Relaxed point defects in TaCdLi3O5 (P-1)

Each is one defect in a periodic cell, named by the atoms that it adds and removes. Nearby atoms may have rearranged, and its site needn't be the most stable one. Unless it was free, the lattice is the bulk crystal's, which may come from another functional.

One interstitial H atom (Cd10HLi30O50Ta10, charge +1), loosely relaxed in r2SCAN+rVV10:
101
Lattice="-7.708 7.5122 0.101 -3.114 2.9163 -9.975 -7.1606 -6.5061 -4.9887" pbc="T T T"
O -11.21 -2.158 -13.765
O -12.77 0.496 -13.803
H -11.876 -1.473 -13.599
Li -15.222 4.506 -13.609
Ta -13.755 1.96 -12.832
O -10.094 1.06 -12.618
O -8.661 -1.968 -12.296
Li -11.757 0.032 -12.143
Ta -12.679 4.747 -11.978
Ta -10.244 -3.041 -11.907
O -14.322 3.502 -11.702
O -9.004 3.668 -11.734
O -7.565 1.332 -11.258
O -12.889 1.205 -11.158
O -11.2 -1.54 -11.059
Li -11.149 2.265 -11.142
Cd -9.186 -0.171 -10.907
O -13.643 6.132 -10.918
Cd -11.683 7.559 -10.843
Li -7.601 -2.783 -10.573
Li -10.054 4.896 -10.532
O -9.455 -3.816 -10.391
O -11.867 3.922 -10.351
O -6.524 4.09 -10.421
Li -13.734 2.574 -9.903
Li -8.48 2.711 -9.924
O -10.308 1.386 -9.487
O -5.039 1.553 -9.521
Li -6.806 0.577 -9.324
Li -9.214 8.269 -9.27
Li -12.133 0.476 -9.248
Cd -10.627 -2.209 -8.989
Cd -7.554 5.602 -8.958
O -8.606 -0.881 -8.918
Cd -12.881 5.429 -8.935
O -10.931 6.883 -8.86
Li -8.614 -4.564 -8.69
Li -5.788 3.18 -8.681
Li -10.998 3.137 -8.627
O -14.6 3.972 -8.59
O -9.288 4.146 -8.634
O -13.212 1.618 -8.105
O -7.884 1.781 -8.141
O -10.308 9.569 -8.132
Ta -9.521 0.546 -7.876
Ta -4.202 0.739 -7.927
O -5.858 -0.297 -7.695
O -11.196 -0.465 -7.619
O -8.238 7.41 -7.597
Li -7.82 -1.952 -7.492
Li -10.171 5.796 -7.405
O -9.747 -3.469 -7.29
O -12.109 4.208 -7.17
O -6.797 4.33 -7.24
Ta -13.762 3.164 -6.965
Ta -8.476 3.35 -6.989
O -7.717 -5.59 -6.834
O -4.763 2.302 -6.772
O -10.104 2.108 -6.74
O -3.384 -0.035 -6.281
O -8.691 -0.243 -6.234
Li -12.29 0.582 -6.193
Li -6.994 0.771 -6.238
Li -9.335 8.38 -6.119
O -7.037 -2.982 -5.998
Cd -10.357 -1.717 -5.864
Cd -5.099 -1.512 -5.945
O -9.387 4.759 -5.95
Cd -7.37 6.153 -5.91
Li -8.762 -4.365 -5.815
Li -5.872 3.468 -5.619
Li -11.146 3.318 -5.53
O -12.991 2.31 -5.353
O -7.665 2.496 -5.394
Li -14.813 1.009 -4.964
Li -9.514 1.196 -4.938
Li -4.337 1.29 -4.94
O -11.424 -0.175 -4.473
O -6.115 0.027 -4.511
O -8.499 7.694 -4.471
Li -7.921 -0.936 -4.316
Li -10.323 6.719 -4.261
Cd -6.232 -3.639 -4.027
O -4.372 -2.194 -3.959
Cd -8.639 4.058 -3.981
O -6.719 5.485 -3.908
Li -6.809 1.773 -3.673
O -5.081 2.768 -3.681
O -10.377 2.607 -3.639
O -3.69 0.428 -3.168
O -8.985 0.263 -3.123
Ta -5.318 -0.799 -2.905
Ta -7.7 6.877 -2.881
O -9.367 5.833 -2.631
Li -11.142 4.443 -2.387
Li -5.974 4.495 -2.375
O -7.897 2.856 -2.208
Ta -4.251 2.007 -2.025
Li -2.748 -0.561 -1.262
O -6.863 6.084 -1.232
O -5.165 3.402 -0.963

One interstitial H atom (Cd10HLi30O50Ta10, charge -1), loosely relaxed in r2SCAN+rVV10:
101
Lattice="-7.708 7.5122 0.101 -3.114 2.9163 -9.975 -7.1606 -6.5061 -4.9887" pbc="T T T"
O -12.789 0.475 -13.808
O -11.163 -2.408 -13.67
Li -15.217 4.447 -13.589
Ta -13.703 1.895 -12.819
Li -12.129 -0.987 -12.599
H -10.393 -0.285 -12.629
O -10.118 1.798 -12.446
O -8.635 -2.213 -12.22
Ta -10.31 -3.104 -12.016
Ta -12.756 4.751 -11.988
O -14.307 3.492 -11.682
O -7.583 1.389 -11.23
Cd -9.428 -0.055 -11.064
O -12.963 1.204 -11.116
O -11.36 -1.808 -10.972
Li -11.286 2.196 -11.035
O -13.635 6.183 -10.956
Cd -11.612 7.495 -10.86
Li -7.751 -2.922 -10.622
Li -10.117 4.863 -10.572
O -9.564 -3.976 -10.384
O -11.869 3.936 -10.387
O -6.451 4.165 -10.38
Li -13.918 2.487 -9.877
Li -8.443 2.77 -9.949
Li -3.204 2.782 -9.943
O -10.368 1.417 -9.46
O -5.013 1.475 -9.546
Li -6.859 0.532 -9.448
Li -12.177 0.432 -9.238
Li -9.169 8.228 -9.247
O -8.605 -0.788 -9.056
Cd -10.435 -2.251 -9.047
Cd -12.958 5.376 -8.971
Cd -7.657 5.621 -8.985
O -10.995 6.729 -8.882
Li -8.696 -4.631 -8.686
Li -5.724 3.191 -8.721
Li -11.01 3.151 -8.617
O -14.645 3.923 -8.579
O -9.299 4.132 -8.621
O -7.862 1.809 -8.172
O -13.241 1.599 -8.081
O -10.312 9.322 -8.061
Ta -9.506 0.563 -7.916
Ta -4.246 0.624 -7.927
O -5.916 -0.406 -7.715
O -11.166 -0.466 -7.64
O -8.233 7.381 -7.602
Li -7.842 -1.963 -7.486
Li -10.291 5.708 -7.363
O -6.765 4.382 -7.27
O -9.609 -3.355 -7.241
O -12.125 4.177 -7.181
Ta -8.424 3.342 -7.007
Ta -13.785 3.155 -6.932
O -7.729 -5.604 -6.774
O -4.851 2.106 -6.77
O -10.065 2.115 -6.744
O -8.63 -0.206 -6.287
Li -6.875 0.849 -6.278
O -11.083 7.312 -6.209
Li -9.402 8.378 -6.23
Li -12.308 0.562 -6.122
O -7.012 -2.984 -5.98
O -9.372 4.733 -5.951
Cd -5.167 -1.524 -5.888
Cd -7.429 6.158 -5.888
Cd -10.286 -1.627 -5.83
Li -5.773 3.468 -5.591
Li -8.713 -4.378 -5.522
Li -11.145 3.274 -5.542
O -7.635 2.53 -5.397
O -12.959 2.316 -5.341
Li -9.444 1.256 -4.963
Li -4.218 1.368 -4.963
O -5.99 0.193 -4.55
O -8.493 7.695 -4.452
O -11.486 -0.2 -4.437
Li -10.314 6.795 -4.292
Li -7.813 -0.746 -4.207
Cd -6.225 -3.74 -3.976
Cd -8.654 4.059 -3.962
O -4.494 -2.151 -3.875
O -6.751 5.502 -3.885
O -10.409 2.626 -3.674
Li -6.719 1.896 -3.637
O -5.025 2.885 -3.618
O -9.097 0.303 -3.214
O -3.557 0.573 -3.153
Ta -5.294 -0.611 -2.862
Ta -7.726 6.878 -2.83
O -9.394 5.839 -2.615
Li -5.775 4.596 -2.463
Li -3.461 -2.92 -2.419
O -7.917 2.81 -2.245
Ta -4.133 2.119 -2.006
O -5.718 0.98 -1.668
Li -2.731 -0.518 -1.248
O -6.865 6.083 -1.211
O -5.049 3.563 -0.968

One interstitial H atom (Cd10HLi30O50Ta10, atomic moments summing to 0.7 μB), loosely relaxed in r2SCAN+rVV10:
101
Lattice="-7.708 7.5122 0.101 -3.114 2.9163 -9.975 -7.1606 -6.5061 -4.9887" pbc="T T T"
O -11.216 -2.258 -13.807
O -12.767 0.534 -13.81
Li -15.222 4.516 -13.622
H -11.902 -1.651 -13.497
Ta -13.758 1.971 -12.838
O -10.111 1.14 -12.61
O -8.661 -2.079 -12.327
Li -11.743 0.065 -12.171
Ta -12.681 4.754 -11.972
Ta -10.251 -3.099 -11.931
O -14.312 3.503 -11.685
O -9.003 3.707 -11.731
O -7.585 1.342 -11.26
O -11.268 -1.61 -11.176
O -12.869 1.219 -11.154
Li -11.12 2.282 -11.126
Cd -9.207 -0.212 -10.9
O -13.647 6.139 -10.926
Cd -11.684 7.558 -10.844
Li -7.637 -2.836 -10.599
Li -10.043 4.944 -10.52
O -9.484 -3.888 -10.403
O -6.532 4.081 -10.425
O -11.871 3.934 -10.346
Li -13.724 2.579 -9.903
Li -8.488 2.722 -9.925
O -10.286 1.444 -9.452
O -5.073 1.496 -9.531
Li -6.848 0.527 -9.31
Li -9.207 8.258 -9.273
Li -12.085 0.542 -9.227
Cd -10.63 -2.151 -9.048
Cd -7.523 5.607 -8.975
O -8.521 -0.795 -8.857
Cd -12.912 5.418 -8.934
O -10.946 6.831 -8.879
Li -8.641 -4.585 -8.7
Li -5.867 3.089 -8.694
Li -10.982 3.179 -8.607
O -14.621 3.958 -8.594
O -9.282 4.188 -8.625
O -10.335 9.487 -8.16
O -13.225 1.616 -8.107
O -7.847 1.835 -8.133
Ta -9.481 0.584 -7.86
Ta -4.223 0.69 -7.935
O -5.872 -0.342 -7.684
O -11.17 -0.417 -7.611
O -8.228 7.403 -7.587
Li -7.85 -2.04 -7.527
Li -10.137 5.855 -7.385
O -9.732 -3.454 -7.301
O -6.775 4.348 -7.264
O -12.126 4.194 -7.167
Ta -8.475 3.388 -6.986
Ta -13.774 3.154 -6.949
O -7.729 -5.608 -6.828
O -4.791 2.222 -6.773
O -10.08 2.169 -6.713
O -3.37 -0.095 -6.304
O -8.696 -0.173 -6.173
Li -12.295 0.584 -6.191
Li -6.961 0.81 -6.236
Li -9.337 8.336 -6.127
O -7.055 -3.005 -5.993
Cd -10.334 -1.691 -5.884
Cd -5.134 -1.524 -5.927
O -9.35 4.815 -5.935
Cd -7.296 6.146 -5.91
Li -8.771 -4.394 -5.779
Li -5.845 3.457 -5.647
Li -11.171 3.323 -5.512
O -7.645 2.539 -5.385
O -13.004 2.306 -5.349
Li -14.813 0.991 -4.967
Li -4.303 1.293 -4.953
Li -9.487 1.24 -4.933
O -11.449 -0.167 -4.461
O -6.095 0.066 -4.522
O -8.497 7.675 -4.479
Li -7.916 -0.873 -4.323
Li -10.33 6.689 -4.287
Cd -6.284 -3.634 -3.975
Cd -8.634 4.064 -3.975
O -4.392 -2.183 -3.95
O -6.725 5.479 -3.892
Li -6.783 1.799 -3.666
O -5.064 2.785 -3.685
O -10.38 2.625 -3.64
O -3.663 0.444 -3.179
O -9 0.287 -3.133
Ta -5.329 -0.764 -2.887
Ta -7.706 6.878 -2.888
O -9.376 5.83 -2.628
Li -3.451 -3.051 -2.483
Li -5.954 4.531 -2.358
O -7.898 2.863 -2.205
Ta -4.23 2.012 -2.053
Li -2.765 -0.569 -1.271
O -6.861 6.075 -1.235
O -5.139 3.422 -0.971
